Relaxed point defects in Al2SbAs (I-42d)

Each is one defect in a periodic cell, named by the atoms that it adds and removes. Nearby atoms may have rearranged, and its site needn't be the most stable one. Unless it was free, the lattice is the bulk crystal's, which may come from another functional.

V in place of one Al atom (Al23As12Sb12V, charge +1, atomic moments summing to 1.1 μB), loosely relaxed in r2SCAN+rVV10:
48
Lattice="2.9571 -8.8713 -5.8919 2.9571 8.8713 -5.8919 8.8713 -2.9571 5.8919" pbc="T T T"
Sb 5.937 0.011 -11.717
Sb 5.919 -2.964 -8.845
As 8.861 -0.043 -8.839
Al 4.403 -4.578 -7.392
Al 4.428 1.3 -7.378
Al 7.367 -1.345 -7.333
As 5.873 -5.905 -5.881
Sb 8.869 -2.973 -5.888
As 5.91 0.011 -5.895
As 11.822 -0.007 -5.896
Sb 2.973 2.963 -5.918
Sb 8.863 2.958 -5.884
As 5.916 5.899 -5.896
V 4.655 -7.395 -4.388
Al 13.123 -4.454 -4.4
Al 7.228 -4.429 -4.396
Al 4.587 -1.468 -4.422
Al 10.495 -1.478 -4.418
Al 7.229 1.479 -4.411
Al 4.596 4.428 -4.422
Sb 2.962 -5.905 -3.005
As 11.815 -2.96 -2.954
As 5.91 -2.94 -2.953
Sb 2.946 0.007 -2.957
Sb 8.873 0.006 -2.952
Sb 8.874 -5.919 -2.948
As 5.909 2.962 -2.942
Sb 8.886 5.908 -2.926
Al 10.359 -10.168 -1.472
Al 7.39 -7.538 -1.468
Al 4.454 -4.274 -1.483
Al 10.334 -4.266 -1.475
Al 1.501 -1.631 -1.466
Al 7.399 -1.63 -1.483
Al 4.431 1.629 -1.488
Al 10.349 1.638 -1.478
Al 7.389 4.273 -1.469
Sb 11.824 -5.9 -0.011
As 8.863 -2.953 -0.006
Sb 5.919 0.009 -0.017
As 8.873 2.953 -0.007
Al 10.16 -7.357 1.446
Al 4.305 -1.494 1.442
Al 10.199 -1.477 1.447
Al 7.555 -4.43 1.467
Al 7.55 1.48 1.469
As 8.875 -0.01 2.927
As 8.868 -5.894 2.961

One Al vacancy (Al31As16Sb16), relaxed in r2SCAN+rVV10:
63
Lattice="-11.8284 0 0 0 -11.8284 0 17.7425 17.7425 11.7837" pbc="T T T"
Sb -5.953 -11.822 0.003
As -2.923 -2.922 0.011
As -8.967 -8.956 0.053
As -8.873 -2.921 0.056
Sb 0.032 0.341 0.312
Al -7.588 -7.455 1.394
Al -1.627 -7.451 1.437
Al -4.248 -4.435 1.475
Al 1.604 -4.435 1.475
Al -1.627 -1.419 1.513
Al -4.324 1.479 1.475
Al -7.588 -1.415 1.556
Sb 0.032 2.616 2.638
As -2.923 -5.948 2.94
As 2.956 -5.949 2.894
As 2.861 0.087 2.898
Sb -5.953 2.952 2.948
Sb -5.92 -2.976 2.952
Sb 0.006 -2.937 2.967
As -3.035 -0.026 2.97
Al 1.522 4.419 4.261
Al -1.455 -4.611 4.413
Al 4.421 -4.629 4.404
Al 1.548 -1.302 4.4
Al 4.404 1.244 4.387
Al -1.481 1.258 4.375
Al -4.44 4.571 4.395
Al -4.472 -1.349 4.466
As 0.04 5.804 5.801
As 0.012 -0.018 5.882
As 5.924 0.03 5.94
Sb 2.976 2.92 5.885
Sb -2.92 2.958 5.857
As 5.921 5.9 5.885
Sb 2.975 8.848 5.895
Sb 8.879 8.845 5.898
Al 1.344 7.336 7.328
Al 1.307 1.481 7.36
Al 7.259 1.536 7.406
Al 4.596 4.44 7.375
Al 10.51 4.433 7.36
Al 7.222 7.392 7.374
Al 10.507 10.348 7.36
Al 4.593 10.353 7.375
As 11.835 2.972 8.849
Sb 8.89 5.952 8.849
As 11.838 8.843 8.794
Sb 2.965 11.856 8.837
Sb 8.889 11.853 8.84
As 5.954 3.069 8.934
Sb 2.994 5.915 8.877
As 5.926 8.891 8.852
Al 13.302 4.301 10.339
Al 10.319 7.628 10.348
Al 7.462 10.174 10.334
Al 13.271 10.221 10.268
Al 4.459 13.484 10.322
Al 10.335 13.501 10.33
Al 4.433 7.615 10.358
Al 7.436 4.453 10.473
As 14.707 8.898 11.764
Sb 5.92 11.809 11.768
Sb 11.822 11.849 11.782
